Relaxed structures: Fm-3m NaCl(110) on P63/m Si3N4(10-10)

2 cells of NaCl(110) on 2 of Si3N4(10-10), with [001] along [0001]; the film is strained by +4.6% and −3.2% in the plane and +0.7% along its normal. The learned potential PET-MAD placed the film on the substrate, for up to three pairs of terminations. DFT then relaxed up to 6 Å on each side of the interface, with the rest of the substrate held and the rest of the film rigid, and the same atoms of each slab alone.

The interface (20 Cl, 48 N, 20 Na and 36 Si atoms), relaxed in r2SCAN+rVV10:
124
Lattice="5.8054 0 0 0 7.5971 0 0 0 51.2" pbc="T T F"
N 2.179 3.792 6.612
N 5.082 3.792 6.612
N 2.175 6.566 6.73
N 5.078 6.566 6.73
Si 0.724 7.366 6.792
Si 3.627 7.366 6.792
N 0.725 1.39 6.914
N 3.628 1.39 6.914
Si 2.177 2.332 7.318
Si 5.08 2.332 7.318
Si 2.178 5.009 7.686
Si 5.08 5.009 7.686
N 0.726 5.274 8.641
N 3.629 5.274 8.641
N 2.177 2.349 9.075
N 5.08 2.349 9.075
Si 0.726 2.409 10.018
Si 3.629 2.409 10.018
Si 0.724 5.399 10.378
Si 3.627 5.399 10.378
N 2.175 6.233 10.82
N 5.078 6.233 10.82
N 0.725 1.015 11.036
N 3.628 1.015 11.036
N 0.725 3.803 11.042
N 3.628 3.803 11.042
Si 2.177 0.215 11.529
Si 5.08 0.215 11.529
Si 0.726 3.583 12.764
Si 3.628 3.583 12.764
N 2.177 0 13.243
N 5.08 0 13.243
N 2.177 2.776 13.264
N 5.08 2.776 13.264
N 0.726 5.169 13.465
N 3.628 5.169 13.465
Si 2.177 6.005 13.914
Si 5.08 6.005 13.914
Si 2.177 1.377 14.287
Si 5.08 1.377 14.287
N 0.726 1.406 15.235
N 3.628 1.406 15.235
N 2.177 6.191 15.637
N 5.08 6.191 15.637
Si 0.726 6.22 16.586
Si 3.628 6.22 16.586
Si 0.726 1.592 16.958
Si 3.628 1.592 16.958
N 2.177 2.428 17.408
N 5.08 2.428 17.408
N 0.726 0 17.629
N 3.628 0 17.629
N 0.726 4.821 17.609
N 3.628 4.821 17.609
Si 2.177 4.014 18.108
Si 5.08 4.014 18.108
Si 0.726 7.382 19.344
Si 3.628 7.382 19.344
N 2.177 3.783 19.81
N 2.177 6.57 19.785
N 5.08 6.572 19.792
N 5.079 3.757 19.859
N 0.733 1.345 20.117
N 3.622 1.345 20.117
Si 2.177 2.223 20.556
Si 5.08 2.163 20.558
Si 2.177 5.187 20.816
Si 5.08 5.195 20.827
N 0.728 5.272 21.73
N 3.625 5.271 21.73
N 2.177 2.521 22.262
N 5.079 2.139 22.391
Si 0.795 2.729 23.317
Si 3.559 2.729 23.317
Si 0.728 5.519 23.46
Si 3.626 5.519 23.46
Si 5.079 0.628 23.641
N 5.079 6.531 23.721
N 2.176 6.45 23.806
N 0.659 4.069 24.217
N 3.693 4.069 24.216
N 0.744 1.228 24.284
N 3.609 1.228 24.284
Si 2.176 0.35 24.567
Na 5.077 3.784 26.233
Cl 2.177 7.491 26.687
Na 5.081 0.032 26.817
Cl 2.175 3.551 27.018
Cl 5.079 5.632 28.597
Cl 5.079 1.792 28.737
Na 2.175 5.421 28.768
Na 2.177 1.836 28.879
Na 5.08 3.706 30.676
Cl 2.176 7.43 30.679
Na 5.079 7.468 30.697
Cl 2.176 3.68 30.836
Na 2.176 1.773 32.716
Cl 5.079 1.773 32.716
Na 2.176 5.571 32.716
Cl 5.079 5.571 32.716
Cl 2.176 3.672 34.693
Na 5.079 3.672 34.693
Cl 2.176 7.471 34.693
Na 5.079 7.471 34.693
Na 2.176 1.773 36.67
Cl 5.079 1.773 36.67
Na 2.176 5.571 36.67
Cl 5.079 5.571 36.67
Cl 2.176 3.672 38.648
Na 5.079 3.672 38.648
Cl 2.176 7.471 38.648
Na 5.079 7.471 38.648
Na 2.171 1.774 40.596
Cl 5.08 1.772 40.642
Na 2.171 5.572 40.596
Cl 5.08 5.571 40.642
Cl 2.176 3.673 42.588
Cl 2.176 7.472 42.588
Na 5.088 3.674 42.67
Na 5.088 7.473 42.67
Na 2.18 1.772 44.423
Na 2.18 5.57 44.423
Cl 5.083 1.773 44.602
Cl 5.083 5.572 44.602

The strained slab of Fm-3m NaCl(110) alone (20 Cl and 20 Na atoms), relaxed in r2SCAN+rVV10:
40
Lattice="5.8054 0 0 0 7.5971 0 0 0 32" pbc="T T F"
Cl 2.178 3.675 7.08
Cl 2.178 7.473 7.08
Na 5.078 3.676 7.257
Na 5.078 7.474 7.257
Na 2.178 1.777 9.011
Na 2.178 5.576 9.011
Cl 5.079 1.778 9.094
Cl 5.079 5.577 9.094
Cl 2.176 3.675 11.041
Cl 2.176 7.474 11.041
Na 5.08 3.678 11.083
Na 5.08 7.476 11.083
Na 2.178 1.777 13.034
Cl 5.08 1.777 13.034
Na 2.178 5.576 13.034
Cl 5.08 5.576 13.034
Cl 2.178 3.676 15.011
Na 5.08 3.676 15.011
Cl 2.178 7.475 15.011
Na 5.08 7.475 15.011
Na 2.178 1.777 16.988
Cl 5.08 1.777 16.988
Na 2.178 5.576 16.988
Cl 5.08 5.576 16.988
Cl 2.178 3.676 18.965
Na 5.08 3.676 18.965
Cl 2.178 7.475 18.965
Na 5.08 7.475 18.965
Na 2.172 1.778 20.914
Na 2.172 5.577 20.914
Cl 5.081 1.776 20.96
Cl 5.081 5.575 20.96
Cl 2.178 3.678 22.905
Cl 2.178 7.476 22.905
Na 5.09 3.679 22.988
Na 5.09 7.477 22.988
Na 2.181 1.776 24.741
Na 2.181 5.574 24.741
Cl 5.084 1.777 24.92
Cl 5.084 5.576 24.92
